Relaxed crystal structures

PtN2 (Pa-3), relaxed in r2SCAN+rVV10:
{"group": "Pa-3", "cell": {"a": 4.808}, "sites": [["Pt", "4a", 0, 0, 0], ["N", "8c", 0.4148, 0.4148, 0.4148]]}

La2PtN2 (I4/mmm), relaxed in r2SCAN+rVV10:
{"group": "I4/mmm", "cell": {"a": 3.725, "c": 12.729}, "sites": [["Pt", "2a", 0, 0, 0], ["N", "4e", 0, 0, 0.1646], ["La", "4e", 0, 0, 0.3508]]}

Y2PtN2 (I4/mmm), relaxed in r2SCAN+rVV10:
{"group": "I4/mmm", "cell": {"a": 3.428, "c": 12.66}, "sites": [["Pt", "2a", 0, 0, 0], ["N", "4e", 0, 0, 0.1652], ["Y", "4e", 0, 0, 0.3461]]}

PtTh2N2 (P-3m1), relaxed in r2SCAN+rVV10:
{"group": "P-3m1", "cell": {"a": 4.005, "c": 7.002}, "sites": [["Pt", "1a", 0, 0, 0], ["Th", "2d", "1/3", "2/3", 0.2893], ["N", "2d", "1/3", "2/3", 0.6276]]}

LaPtN (I4/mmm), relaxed in r2SCAN+rVV10:
{"group": "I4/mmm", "cell": {"a": 9.244, "c": 5.137}, "sites": [["Pt", "8h", 0.167, 0.167, 0], ["N", "8i", 0.3208, 0, 0], ["La", "8j", 0.2004, 0.5, 0]]}

LaPtThN3 (Imm2), relaxed in r2SCAN:
{"group": "Imm2", "cell": {"a": 3.591, "b": 4.012, "c": 12.802}, "sites": [["Pt", "2a", 0, 0, 0], ["N", "2b", 0, 0.5, 0.0232], ["N", "2a", 0, 0, 0.1691], ["N", "2a", 0, 0, 0.8343], ["La", "2a", 0, 0, 0.3602], ["Th", "2a", 0, 0, 0.6524]]}

LaPtThN3 (P-1), relaxed in r2SCAN:
{"group": "P-1", "cell": {"a": 5.392, "b": 5.422, "c": 6.978, "alpha": 91.12, "beta": 66.4, "gamma": 95.23}, "sites": [["Pt", "1a", 0, 0, 0], ["Pt", "1e", 0.5, 0.5, 0], ["Th", "2i", 0.3638, 1.0133, 0.2926], ["La", "2i", 0.8626, 0.5089, 0.2931], ["N", "2i", 0.8199, 0.0046, 0.3355], ["N", "2i", 0.332, 0.4745, 0.333], ["N", "2i", 0.2739, 0.7909, 0.0351]]}

ThPtPb (F-43m), relaxed in r2SCAN+rVV10:
{"group": "F-43m", "cell": {"a": 6.833}, "sites": [["Th", "4a", 0, 0, 0], ["Pb", "4b", 0.5, 0.5, 0.5], ["Pt", "4c", 0.25, 0.25, 0.25]]}

Th2NiPtSn2 (P-4m2), relaxed in r2SCAN+rVV10:
{"group": "P-4m2", "cell": {"a": 4.701, "c": 6.675}, "sites": [["Pt", "1a", 0, 0, 0], ["Ni", "1c", 0.5, 0.5, 0.5], ["Sn", "2g", 0, 0.5, 0.2502], ["Th", "2g", 0, 0.5, 0.737]]}

Th2Pt2PbSn (P-4m2), relaxed in r2SCAN+rVV10:
{"group": "P-4m2", "cell": {"a": 4.809, "c": 6.802}, "sites": [["Sn", "1a", 0, 0, 0], ["Pb", "1c", 0.5, 0.5, 0.5], ["Th", "1b", 0.5, 0.5, 0], ["Th", "1d", 0, 0, 0.5], ["Pt", "2g", 0, 0.5, 0.2422]]}

Sc2HfPt3SnSb2 (I-4m2), relaxed in r2SCAN+rVV10:
{"group": "I-4m2", "cell": {"a": 4.475, "c": 18.992}, "sites": [["Sn", "2a", 0, 0, 0], ["Hf", "2b", 0, 0, 0.5], ["Sc", "4e", 0, 0, 0.1666], ["Sb", "4e", 0, 0, 0.3331], ["Pt", "4f", 0, 0.5, 0.0817], ["Pt", "2d", 0, 0.5, 0.75]]}

Sc2HfPt3SnSb2 (P-4m2), relaxed in r2SCAN+rVV10:
{"group": "P-4m2", "cell": {"a": 4.475, "c": 18.986}, "sites": [["Pt", "1a", 0, 0, 0], ["Pt", "2f", 0.5, 0.5, 0.1648], ["Pt", "2e", 0, 0, 0.3332], ["Pt", "1c", 0.5, 0.5, 0.5], ["Sn", "2g", 0, 0.5, 0.0834], ["Hf", "2g", 0, 0.5, 0.9167], ["Sc", "2g", 0, 0.5, 0.2499], ["Sb", "2g", 0, 0.5, 0.7499], ["Sb", "2g", 0, 0.5, 0.4166], ["Sc", "2g", 0, 0.5, 0.5833]]}

Sc2HfPt3SnSb2 (Cmc21), relaxed in r2SCAN+rVV10:
{"group": "Cmc2_1", "cell": {"a": 13.327, "b": 7.686, "c": 7.105}, "sites": [["Hf", "4a", 0, -0.0006, 0.25], ["Sc", "8b", 0.3362, 0.0002, 0.2547], ["Pt", "4a", 0, 0.3267, 0.106], ["Pt", "8b", 0.3362, 0.3372, 0.1096], ["Sn", "4a", 0, 0.3364, 0.4897], ["Sb", "8b", 0.3304, 0.3313, 0.4901]]}
